Relaxed structures: amorphous Si76Li24 oxide

A learned potential made each cell by melting and quenching, and DFT then relaxed it at 0 K.

A cell of the glass, with its volume free (Li10O63Si29), relaxed in r2SCAN+rVV10:
102
Lattice="11.1396 0 0 0 11.1396 0 0 0 11.1396" pbc="T T T"
O 1.461 10.672 0.025
Li 6.14 0.462 0.14
O 7.116 5.571 0.186
O 8.775 8.083 0.18
Si 8.506 9.713 0.158
Si 2.598 0.691 0.26
Si 10.098 7.15 0.279
Si 9.239 2.283 0.625
Li 2.928 4.865 0.586
O 9.649 5.73 0.879
O 5.816 1.777 1.334
O 8.438 3.499 1.271
Si 8.213 5.076 1.257
O 0.029 7.804 1.277
O 5.098 8.738 1.345
O 2.509 8.506 1.63
O 2.913 0.746 1.839
O 9.536 1.212 1.789
O 8.286 10.063 1.771
Li 6.91 8.606 2.19
O 2.93 5.244 2.354
Si 1.078 8.239 2.386
Si 3.964 8.672 2.435
Si 8.629 0.216 2.699
O 7.745 5.452 2.752
Si 6.024 1.81 2.868
O 0.487 9.532 3.155
Si 3.47 0.386 3.317
O 7.358 0.957 3.335
O 3.761 9.946 3.417
Si 2.84 6.27 3.516
O 1.389 7.129 3.533
O 4.063 7.421 3.496
O 6.097 3.272 3.634
O 4.798 1.158 3.755
O 9.485 10.825 3.942
O 7.457 8.22 3.973
O 9.322 3.737 4.132
Si 8.367 5.039 4.186
Si 10.662 9.871 4.416
O 2.453 0.841 4.494
O 0.06 1.909 4.461
O 9.311 6.275 4.623
Li 5.669 8.185 4.778
Si 8.589 7.726 4.952
O 2.824 5.827 5.082
O 10.016 8.561 5.112
Si 10.015 2.743 5.19
Si 6.063 3.652 5.194
Si 1.073 0.945 5.294
O 7.189 4.817 5.31
O 0.43 10.621 5.525
O 8.913 1.7 5.73
Li 0.257 6.923 5.669
O 4.618 4.08 5.828
O 6.364 2.33 6.107
Si 3.392 5.041 6.343
O 5.091 9.067 6.285
Li 4.103 2 6.361
O 10.737 3.578 6.411
O 7.945 7.43 6.407
O 7.043 10.955 6.459
Si 7.586 1.334 6.561
O 1.309 1.641 6.734
O 2.191 4.111 6.867
Si 0.961 3.147 7.213
Si 6.023 9.918 7.233
Li 3.914 8.174 7.438
O 3.809 6.095 7.496
O 0.594 7.038 7.56
Si 7.988 7.748 7.974
O 7.992 1.651 8.08
O 3.699 1.769 8.09
O 6.892 8.902 8.202
O 9.439 8.345 8.326
O 5.16 10.685 8.391
Si 10.97 7.909 8.637
O 0.71 3.341 8.812
O 7.644 6.444 8.867
Si 4.567 0.922 9.063
Li 1.118 5.655 9.068
O 0.562 9.307 9.1
Si 3.994 6.237 9.179
O 0.169 0.846 9.367
Si 7.379 2.244 9.437
O 7.492 3.858 9.371
O 4.287 7.815 9.369
O 5.308 5.311 9.468
O 5.881 1.714 9.655
Si 6.88 5.31 9.739
Li 5.817 9.073 9.841
Si 0.582 2.269 10.033
O 2.744 5.689 10
O 10.851 6.936 9.991
Si 0.224 10.53 10.102
O 3.893 0.344 10.482
O 8.294 1.646 10.626
O 7.165 10.121 10.605
O 9.952 10.315 10.84
O 1.964 2.111 10.883
Li 3.57 8.336 11.034
O 10.609 2.8 11.073

A cell of the glass, with its volume free (Li8O62Si29), relaxed in r2SCAN+rVV10:
99
Lattice="11.2135 0 0 0 11.2135 0 0 0 11.2135" pbc="T T T"
O 4.202 2.964 0.031
O 11.026 7.201 0.076
Si 3.874 4.533 0.154
O 5.203 5.488 0.281
Si 6.775 5.854 0.308
Si 9.461 1.324 0.525
Si 5.179 1.734 0.558
Si 3.061 10.645 0.93
O 4.274 0.476 1.162
O 10.865 1.547 1.285
O 2.878 4.728 1.416
O 8.296 1.173 1.635
Si 10.774 6.866 1.64
O 3.329 9.189 1.609
O 1.772 0.113 1.651
O 9.898 5.462 1.651
Li 6.683 9.775 1.833
O 5.937 2.397 1.858
O 7.292 6.036 1.867
O 0.999 6.463 2.294
Si 0.682 1.031 2.411
O 10.076 8.027 2.437
O 5.715 8.286 2.441
Si 7.4 2.221 2.495
O 8.2 3.614 2.544
Si 8.558 5.168 2.478
Si 2.351 5.662 2.617
Si 4.14 8.252 2.658
O 3.501 6.77 2.867
Li 9.347 9.619 3.047
O 1.291 2.302 3.231
O 11.061 0.149 3.499
Li 7.015 7.179 3.541
O 7.53 10.205 3.487
O 2.056 4.731 3.949
O 7.249 1.629 3.986
O 8.755 5.761 3.974
O 3.976 8.931 4.144
Li 10.814 7.825 4.177
Li 5.908 9.198 4.231
Si 1.05 3.474 4.331
O 10.712 3.977 4.34
Si 7.096 0.119 4.536
O 1.461 9.568 4.493
O 10.074 9.374 4.833
Si 0.064 10.381 4.789
Si 9.957 5.293 5.016
O 5.606 10.989 5.084
Si 2.869 9.346 5.23
O 11.039 6.402 5.316
O 6.961 7.974 5.302
Li 8.431 9.211 5.493
O 1.389 2.959 5.848
Li 1.549 6.369 5.88
O 8.02 11.199 5.923
O 3.428 10.588 6.068
O 2.657 8.034 6.203
O 0.288 11.181 6.168
O 9.087 4.846 6.305
O 7.966 2.464 6.681
Si 4.959 10.832 6.726
Si 6.308 7.966 6.752
O 5.006 6.999 6.896
Si 7.533 0.987 7.129
O 5.768 9.453 7.115
O 5.908 0.931 7.247
Si 8.979 3.57 7.252
Si 0.83 2.754 7.371
O 10.444 2.914 7.411
Si 3.547 7.395 7.428
O 2.797 5.963 7.578
Si 0.552 11.071 7.76
O 7.32 7.509 7.928
O 1.125 1.337 8.095
O 1.648 10.002 8.235
O 1.539 3.833 8.322
O 4.174 10.92 8.347
O 10.409 10.587 8.488
O 8.144 0.559 8.553
O 8.374 4.006 8.673
O 3.519 8.35 8.739
Si 2.061 5.246 8.838
Si 3.078 9.928 8.997
Li 5.42 0.891 9.1
O 0.844 6.268 9.111
O 9.502 7.078 9.17
Si 8.045 7.753 9.331
Si 9.065 10.719 9.367
O 8.252 9.338 9.565
Si 10.701 6.359 9.965
O 3.077 5.063 10.058
Si 8.879 3.991 10.194
O 10.249 4.841 10.273
O 7.188 7.133 10.592
O 2.861 10.315 10.558
O 6.145 1.194 10.671
O 9.227 2.535 10.727
O 9.465 11.188 10.858
O 7.643 4.583 11.038

A cell of the glass, with its volume free (Li10O63Si29), relaxed in r2SCAN+rVV10:
102
Lattice="11.0519 0 0 0 11.0519 0 0 0 11.0519" pbc="T T T"
Si 4.798 5.316 0.096
Si 7.458 2.243 0.193
Si 7.887 5.123 0.459
Si 1.03 8.153 0.572
Si 9.835 10.091 0.63
O 8.698 8.928 0.729
O 3.109 2.264 0.811
O 6.267 5.096 0.782
O 0.364 6.74 0.76
O 0.183 9.466 1.136
O 3.735 4.805 1.236
O 6.609 7.649 1.488
O 2.362 8.381 1.485
O 9.387 0.194 1.665
O 7.428 1.908 1.791
Li 1.668 10.782 1.791
Si 3.154 3.44 1.921
Si 7.494 8.858 1.901
O 6.892 10.389 1.876
O 8.554 5.255 1.963
Li 0.706 5.624 2.244
Si 7.941 0.489 2.371
O 1.062 1.22 2.536
O 10.165 3.193 2.509
O 1.662 3.801 2.525
Li 6.338 6.197 2.624
Si 0.559 2.598 3.039
O 4.13 2.904 3.108
Si 9.255 4.379 3.133
Si 2.375 8.319 3.082
O 3.408 7.154 3.439
O 8.124 8.733 3.421
O 2.839 9.803 3.576
O 0.895 8.061 3.715
O 10.372 5.322 3.922
O 8.126 0.313 3.976
O 4.699 0.48 4.204
O 8.136 3.946 4.204
O 5.824 6.462 4.418
Si 4.25 2.028 4.46
Si 8.476 9.865 4.593
O 0.409 2.697 4.702
Si 4.468 7.209 4.681
O 10.117 9.85 4.71
Si 3.992 10.158 4.687
O 4.91 8.831 4.818
Li 6.92 7.925 4.969
Si 0.028 8.59 5.005
O 2.857 2.054 5.256
O 5.336 2.665 5.464
Si 10.369 5.786 5.502
O 10.128 7.378 5.468
Si 1.363 2.015 5.815
Si 8.115 3.9 5.85
O 3.487 6.794 5.91
O 7.684 9.417 5.877
O 0.883 0.477 6.115
O 3.293 10.407 6.125
O 1.074 8.952 6.188
O 9.141 5.105 6.306
O 0.632 5.409 6.349
O 8.4 2.464 6.417
O 6.744 4.555 6.468
Li 9.569 1.042 6.635
Si 5.44 3.665 6.729
Si 1.786 10.301 6.702
O 4.115 4.515 7.014
Li 7.229 1.367 7.333
O 1.3 2.66 7.288
Si 3.616 6.041 7.336
Li 7.478 9.437 7.788
O 8.474 0.038 7.99
O 5.768 2.712 8.048
Si 0.658 5.673 7.998
O 4.743 6.87 8.112
O 2.251 5.988 8.201
O 1.893 10.382 8.3
Li 8.817 6.157 8.466
O 10.62 6.698 8.502
O 10.225 1.775 8.626
Si 0.489 2.725 8.694
O 0.243 4.306 8.858
Si 9.25 0.598 9.254
O 6.517 8.38 9.258
O 3.762 1.801 9.373
Si 5.032 7.84 9.39
O 3.959 9.089 9.422
Si 5.026 2.791 9.505
Si 2.499 9.712 9.648
O 4.64 4.325 9.853
O 1.278 2.168 9.987
O 1.485 8.556 10.124
O 10.095 10.579 10.153
O 8.206 1.162 10.349
O 8.414 6.14 10.418
Li 10.329 6.343 10.356
Si 2.644 1.522 10.515
O 5.939 2.262 10.711
O 4.629 6.836 10.66
Li 7.513 7.779 10.682
O 2.514 10.959 10.755
O 8.228 3.625 10.986

A cell of the glass, with its volume free (Li8O60Si28), relaxed in r2SCAN+rVV10:
96
Lattice="10.7195 0 0 0 10.7195 0 0 0 10.7195" pbc="T T T"
O 5.46 4.607 0.017
Si 0.208 5.942 0.178
O 8.015 7.914 0.368
O 4.049 0.145 0.524
Si 5.772 3.113 0.569
O 10.383 0.729 0.726
O 2.077 2.125 0.663
Si 4.717 5.878 0.749
O 4.304 2.604 0.915
O 5.772 7.061 0.941
O 7.863 5.402 1.274
Si 3.393 1.313 1.519
Si 7.309 6.948 1.488
O 9.189 2.981 1.671
O 0.139 5.807 1.786
Si 9.434 1.365 1.921
O 6.659 3.161 1.929
O 2.149 0.301 2.16
O 8.144 0.504 2.16
Si 8.036 4.056 2.198
O 4.307 5.471 2.277
Li 7.923 9.468 2.804
O 7.611 7.544 2.907
Li 6.702 1.393 3.065
O 4.182 1.509 3.062
O 10.513 1.352 3.214
Si 0.634 5.861 3.345
Si 1.126 0.438 3.389
O 2.209 6.262 3.526
O 8.268 4.457 3.704
Si 3.809 6.038 3.705
O 0.767 9.621 3.761
O 10.456 7.122 3.956
Li 8.371 6.32 4.075
O 3.973 9.895 4.1
O 0.355 4.555 4.215
Li 9.624 3.327 4.326
O 4.483 7.398 4.271
Si 3.659 0.744 4.405
O 2.056 1.182 4.527
Si 10.552 8.616 4.587
O 9.082 9.349 4.578
O 7.111 1.085 4.837
O 4.287 4.901 4.763
O 6.444 9.124 4.827
Li 1.864 3.57 4.915
Si 4.853 8.815 4.928
Si 7.847 9.054 5.597
O 6.278 3.475 5.673
O 4.186 0.951 5.954
Si 7.143 2.133 5.981
Si 5.287 4.66 6.021
O 8.154 7.485 5.975
Li 0.387 5.328 6.089
O 0.389 8.385 6.088
O 8.739 2.712 6.241
O 2.054 4.718 6.313
O 6.133 6.006 6.399
O 4.508 9.069 6.514
O 2.186 10.23 6.744
O 8.637 5.226 6.949
Si 7.547 6.415 7.023
O 7.981 9.843 6.999
Si 3.768 10.454 6.999
Si 0.994 9.304 7.298
O 4.455 4.362 7.368
O 6.667 1.692 7.504
Si 9.045 3.749 7.454
Si 2.925 4.837 7.61
O 10.627 3.961 7.749
O 10.523 10.39 7.667
O 2.801 6.324 8.244
Si 9.02 10.14 8.207
O 7.496 6.978 8.541
O 1.445 8.371 8.504
O 3.995 0.044 8.571
O 2.4 3.727 8.736
O 8.316 3.262 8.801
Si 7.413 1.893 8.92
Si 0.816 3.547 9.034
O 8.404 0.607 9.109
O 9.3 8.811 9.126
O 0.461 2.027 9.365
Si 2.562 7.27 9.559
Si 8.566 7.461 9.667
O 3.5 8.567 9.948
O 9.633 6.285 9.965
Li 0.466 8.959 10.037
Si 3.364 10.169 9.967
O 1.733 10.546 10.077
O 6.458 2.144 10.182
O 0.647 4.492 10.338
Si 0.985 1.174 10.643
O 3.407 6.147 10.604
O 1.209 7.174 10.565
Li 3.019 3.734 10.652
